Relaxed structures: P-6m2 MoP(0001) on P63mc ZnO(0001)A

4 cells of MoP(0001) on 4 of ZnO(0001)A, with [2-1-10] along [11-20]; the film is strained by +0.1% and +0.1% in the plane and +0.1% along its normal. The learned potential PET-MAD placed the film on the substrate, for up to three pairs of terminations. DFT then relaxed up to 6 Å on each side of the interface, with the rest of the substrate held and the rest of the film rigid, and the same atoms of each slab alone.

The interface (16 Mo, 36 O, 16 P and 36 Zn atoms), relaxed in r2SCAN+rVV10:
104
Lattice="6.4641 0 0 -3.232 5.5981 0 0 0 48" pbc="T T F"
O 1.612 0.902 6.618
O -0.032 3.749 6.624
O 3.259 3.75 6.622
Zn -1.618 4.667 7.128
Zn 0.236 2.005 7.2
Zn 2.99 2.005 7.197
Zn 1.613 4.393 7.19
O -0.012 1.861 9.14
O 3.242 1.861 9.136
O 1.615 4.678 9.133
O -1.617 4.666 9.177
Zn 1.615 0.912 9.776
Zn 4.846 0.931 9.779
Zn -0.019 3.743 9.775
Zn 3.249 3.742 9.774
O 1.616 0.933 11.745
O 4.848 0.933 11.745
O 0 3.732 11.745
O 3.232 3.732 11.745
Zn 0 1.866 12.371
Zn 3.232 1.866 12.371
Zn -1.616 4.665 12.371
Zn 1.616 4.665 12.371
O 0 1.866 14.346
O 3.232 1.866 14.346
O -1.616 4.665 14.346
O 1.616 4.665 14.346
Zn 1.616 0.933 14.972
Zn 4.848 0.933 14.972
Zn 0 3.732 14.972
Zn 3.232 3.732 14.972
O 1.616 0.933 16.947
O 4.848 0.933 16.947
O 0 3.732 16.947
O 3.232 3.732 16.947
Zn 0 1.866 17.573
Zn 3.232 1.866 17.573
Zn -1.616 4.665 17.573
Zn 1.616 4.665 17.573
O 0 1.866 19.548
O 3.232 1.866 19.548
O -1.616 4.665 19.548
O 1.616 4.665 19.548
Zn 1.616 0.933 20.174
Zn 4.848 0.933 20.174
Zn 0 3.732 20.174
Zn 3.232 3.732 20.174
O 1.616 0.933 22.149
O 4.848 0.933 22.149
O 0 3.732 22.149
O 3.232 3.732 22.149
Zn 0 1.866 22.774
Zn 3.232 1.866 22.774
Zn -1.616 4.665 22.774
Zn 1.616 4.665 22.774
O 3.233 1.915 24.745
O -1.658 4.64 24.745
O 1.659 4.64 24.745
O 0.001 1.865 24.792
Zn 1.67 0.902 25.308
Zn 4.795 0.902 25.31
Zn 0 3.793 25.31
Zn 3.232 3.732 25.526
O 1.686 0.893 27.275
O 4.782 0.893 27.277
O 0.001 3.809 27.277
Zn 0.002 1.865 27.377
O 3.233 3.731 27.549
Zn 3.233 1.789 28.185
Zn -1.548 4.703 28.184
Zn 1.551 4.703 28.185
O 0.004 1.864 29.334
Mo 3.235 3.73 30.271
Mo 1.538 0.978 30.383
Mo 4.933 0.978 30.383
Mo 0.004 3.635 30.383
P 3.236 1.893 31.795
P -1.637 4.648 31.795
P 1.644 4.649 31.794
P 0.004 1.863 32.017
Mo 1.655 0.91 33.482
Mo 4.817 0.908 33.482
Mo 3.234 3.731 33.46
Mo 0.006 3.771 33.482
P 0.006 1.862 35.062
P 3.237 1.871 35.066
P -1.618 4.658 35.066
P 1.628 4.658 35.068
Mo 1.62 0.93 36.651
Mo 4.852 0.93 36.651
Mo 0.004 3.729 36.651
Mo 3.236 3.729 36.651
P 0.005 1.861 38.246
P 3.237 1.861 38.246
P -1.611 4.66 38.246
P 1.621 4.66 38.246
Mo 1.623 0.928 39.833
Mo 4.855 0.928 39.833
Mo 0.007 3.727 39.833
Mo 3.239 3.727 39.833
P 0.007 1.863 41.42
P 3.239 1.863 41.42
P -1.609 4.662 41.42
P 1.623 4.662 41.42

The strained slab of P-6m2 MoP(0001) alone (16 Mo and 16 P atoms), relaxed in r2SCAN+rVV10:
32
Lattice="6.4641 0 0 -3.232 5.5981 0 0 0 25.6" pbc="T T F"
Mo 1.629 0.925 7.314
Mo 4.863 0.924 7.314
Mo 0.015 3.722 7.314
Mo 3.245 3.723 7.314
P 0.015 1.857 8.709
P 3.247 1.856 8.708
P -1.601 4.656 8.707
P 1.631 4.656 8.708
Mo 1.627 0.926 10.383
Mo 4.859 0.926 10.383
Mo 0.011 3.725 10.383
Mo 3.243 3.725 10.383
P 0.011 1.858 11.956
P 3.243 1.859 11.956
P -1.605 4.657 11.956
P 1.627 4.657 11.956
Mo 1.628 0.925 13.556
Mo 4.86 0.925 13.556
Mo 0.012 3.724 13.556
Mo 3.244 3.724 13.556
P 0.012 1.856 15.15
P 3.244 1.856 15.15
P -1.604 4.655 15.15
P 1.628 4.655 15.15
Mo 1.63 0.923 16.737
Mo 4.862 0.923 16.737
Mo 0.014 3.722 16.737
Mo 3.246 3.722 16.737
P 0.014 1.858 18.324
P 3.246 1.858 18.324
P -1.602 4.657 18.324
P 1.63 4.657 18.324

The interface (16 Mo, 36 O, 16 P and 36 Zn atoms), relaxed in r2SCAN+rVV10:
104
Lattice="6.4641 0 0 -3.232 5.5981 0 0 0 50.4" pbc="T T F"
Zn -1.613 2.806 7.682
O 4.848 1.049 8.513
O -0.096 3.686 8.516
O 3.323 3.684 8.517
O 1.618 0.936 8.595
Zn 1.617 4.67 8.917
Zn 0.112 1.802 9.288
Zn 3.119 1.806 9.288
Zn -1.619 4.796 9.294
O 1.618 4.664 10.991
O -0.006 1.868 11.233
O 3.228 1.868 11.237
O -1.617 4.663 11.236
Zn 1.614 0.933 11.826
Zn 4.846 0.889 11.783
Zn 0.039 3.752 11.784
Zn 3.193 3.752 11.786
O 1.616 0.933 13.769
O 4.848 0.933 13.769
O 0 3.732 13.769
O 3.232 3.732 13.769
Zn 0 1.866 14.395
Zn 3.232 1.866 14.395
Zn -1.616 4.665 14.395
Zn 1.616 4.665 14.395
O 0 1.866 16.37
O 3.232 1.866 16.37
O -1.616 4.665 16.37
O 1.616 4.665 16.37
Zn 1.616 0.933 16.996
Zn 4.848 0.933 16.996
Zn 0 3.732 16.996
Zn 3.232 3.732 16.996
O 1.616 0.933 18.971
O 4.848 0.933 18.971
O 0 3.732 18.971
O 3.232 3.732 18.971
Zn 0 1.866 19.597
Zn 3.232 1.866 19.597
Zn -1.616 4.665 19.597
Zn 1.616 4.665 19.597
O 0 1.866 21.572
O 3.232 1.866 21.572
O -1.616 4.665 21.572
O 1.616 4.665 21.572
Zn 1.616 0.933 22.197
Zn 4.848 0.933 22.197
Zn 0 3.732 22.197
Zn 3.232 3.732 22.197
O 1.616 0.933 24.173
O 4.848 0.933 24.173
O 0 3.732 24.173
O 3.232 3.732 24.173
Zn 0 1.866 24.798
Zn 3.232 1.866 24.798
Zn -1.616 4.665 24.798
Zn 1.616 4.665 24.798
O -0.024 1.879 26.794
O 3.255 1.878 26.794
O -1.616 4.638 26.794
O 1.616 4.664 26.751
Zn 1.615 0.933 27.244
Zn 4.848 0.885 27.428
Zn 0.041 3.755 27.429
Zn 3.192 3.754 27.428
O 1.612 0.933 29.254
O 4.846 0.874 29.397
O 0.048 3.76 29.398
O 3.183 3.759 29.397
Zn -0.015 1.873 29.769
Zn 3.242 1.871 29.764
Zn -1.617 4.651 29.764
Mo 4.842 0.842 31.639
Mo 0.074 3.78 31.639
Mo 3.161 3.771 31.639
Mo 1.614 0.932 31.687
P -1.613 2.796 33.023
P 1.616 2.803 33.145
P 0 5.596 33.149
P 3.227 5.593 33.145
Mo 1.616 0.931 34.779
Mo 4.851 0.943 34.77
Mo -0.01 3.722 34.77
Mo 3.247 3.721 34.77
P -1.614 2.796 36.346
P 1.618 2.801 36.349
P 0.005 5.593 36.348
P 3.23 5.592 36.349
Mo 1.618 0.93 37.943
Mo 4.85 0.93 37.943
Mo 0.002 3.729 37.943
Mo 3.234 3.729 37.943
P 1.616 2.795 39.537
P 4.848 2.795 39.537
P 0 5.593 39.537
P 3.232 5.593 39.537
Mo 1.617 0.927 41.124
Mo 4.849 0.927 41.124
Mo 0.001 3.726 41.124
Mo 3.233 3.726 41.124
P -1.613 2.793 42.711
P 1.619 2.793 42.711
P -3.229 5.592 42.711
P 0.003 5.592 42.711

The interface (16 Mo, 36 O, 16 P and 36 Zn atoms), relaxed in r2SCAN+rVV10:
104
Lattice="6.4641 0 0 -3.232 5.5981 0 0 0 50.4" pbc="T T F"
O 1.612 0.902 7.694
O -0.032 3.749 7.699
O 3.259 3.75 7.697
Zn -1.618 4.667 8.203
Zn 0.236 2.005 8.275
Zn 2.99 2.005 8.272
Zn 1.613 4.393 8.265
O -0.012 1.861 10.215
O 3.242 1.861 10.211
O 1.615 4.678 10.208
O -1.617 4.666 10.252
Zn -0.019 3.743 10.85
Zn 3.249 3.742 10.849
Zn 1.615 0.912 10.851
Zn 4.846 0.931 10.854
O 1.616 0.933 12.821
O 4.848 0.933 12.821
O 0 3.732 12.821
O 3.232 3.732 12.821
Zn 0 1.866 13.446
Zn 3.232 1.866 13.446
Zn -1.616 4.665 13.446
Zn 1.616 4.665 13.446
O 0 1.866 15.422
O 3.232 1.866 15.422
O -1.616 4.665 15.422
O 1.616 4.665 15.422
Zn 1.616 0.933 16.047
Zn 4.848 0.933 16.047
Zn 0 3.732 16.047
Zn 3.232 3.732 16.047
O 1.616 0.933 18.023
O 4.848 0.933 18.023
O 0 3.732 18.023
O 3.232 3.732 18.023
Zn 0 1.866 18.648
Zn 3.232 1.866 18.648
Zn -1.616 4.665 18.648
Zn 1.616 4.665 18.648
O 0 1.866 20.623
O 3.232 1.866 20.623
O -1.616 4.665 20.623
O 1.616 4.665 20.623
Zn 1.616 0.933 21.249
Zn 4.848 0.933 21.249
Zn 0 3.732 21.249
Zn 3.232 3.732 21.249
O 1.616 0.933 23.224
O 4.848 0.933 23.224
O 0 3.732 23.224
O 3.232 3.732 23.224
Zn 0 1.866 23.85
Zn 3.232 1.866 23.85
Zn -1.616 4.665 23.85
Zn 1.616 4.665 23.85
O 3.233 1.903 25.807
O -1.645 4.652 25.806
O 1.645 4.652 25.807
O 0 1.869 25.857
Zn 1.663 0.909 26.413
Zn 4.801 0.909 26.415
Zn 0 3.789 26.411
Zn 3.232 3.736 26.55
O 1.694 0.897 28.375
O 4.773 0.897 28.379
O 0.001 3.827 28.373
Zn 0 1.871 28.533
O 3.234 3.741 28.53
Zn 3.232 1.854 29.206
Zn -1.594 4.683 29.204
Zn 1.598 4.681 29.204
O 0.025 1.899 30.416
P 3.241 1.868 31.646
P -1.592 4.693 31.645
P 1.608 4.695 31.644
P 0.011 1.889 31.904
Mo 3.239 3.754 33.249
Mo 1.683 0.92 33.3
Mo 4.804 0.92 33.3
Mo 0.011 3.819 33.303
P 0.013 1.886 34.855
P 3.244 1.902 34.892
P -1.619 4.676 34.894
P 1.642 4.677 34.897
Mo 1.624 0.956 36.469
Mo 4.861 0.959 36.47
Mo 0.007 3.748 36.47
Mo 3.245 3.751 36.47
P 0.01 1.887 38.067
P 3.242 1.887 38.067
P -1.606 4.686 38.067
P 1.626 4.686 38.067
Mo 1.626 0.955 39.645
Mo 4.858 0.955 39.645
Mo 0.01 3.754 39.645
Mo 3.242 3.754 39.645
P 0.008 1.889 41.311
P 3.24 1.889 41.311
P -1.608 4.688 41.311
P 1.624 4.688 41.311
Mo 1.626 0.956 42.738
Mo 4.858 0.956 42.738
Mo 0.01 3.755 42.738
Mo 3.242 3.755 42.738

The strained slab of P-6m2 MoP(0001) alone (16 Mo and 16 P atoms), relaxed in r2SCAN+rVV10:
32
Lattice="6.4641 0 0 -3.232 5.5981 0 0 0 25.6" pbc="T T F"
P 0.011 1.893 7.279
P 3.243 1.893 7.28
P -1.605 4.691 7.279
P 1.627 4.691 7.28
Mo 1.628 0.958 8.852
Mo 4.86 0.959 8.852
Mo 0.012 3.758 8.852
Mo 3.244 3.758 8.852
P 0.014 1.891 10.479
P 3.246 1.891 10.478
P -1.602 4.69 10.479
P 1.63 4.69 10.479
Mo 1.629 0.959 12.052
Mo 4.861 0.959 12.052
Mo 0.013 3.758 12.052
Mo 3.245 3.758 12.052
P 0.012 1.892 13.652
P 3.244 1.892 13.652
P -1.604 4.691 13.652
P 1.628 4.691 13.652
Mo 1.628 0.959 15.229
Mo 4.86 0.959 15.229
Mo 0.012 3.758 15.229
Mo 3.244 3.758 15.229
P 0.011 1.894 16.896
P 3.243 1.894 16.896
P -1.605 4.693 16.896
P 1.627 4.693 16.896
Mo 1.628 0.961 18.323
Mo 4.86 0.961 18.323
Mo 0.012 3.76 18.323
Mo 3.244 3.76 18.323
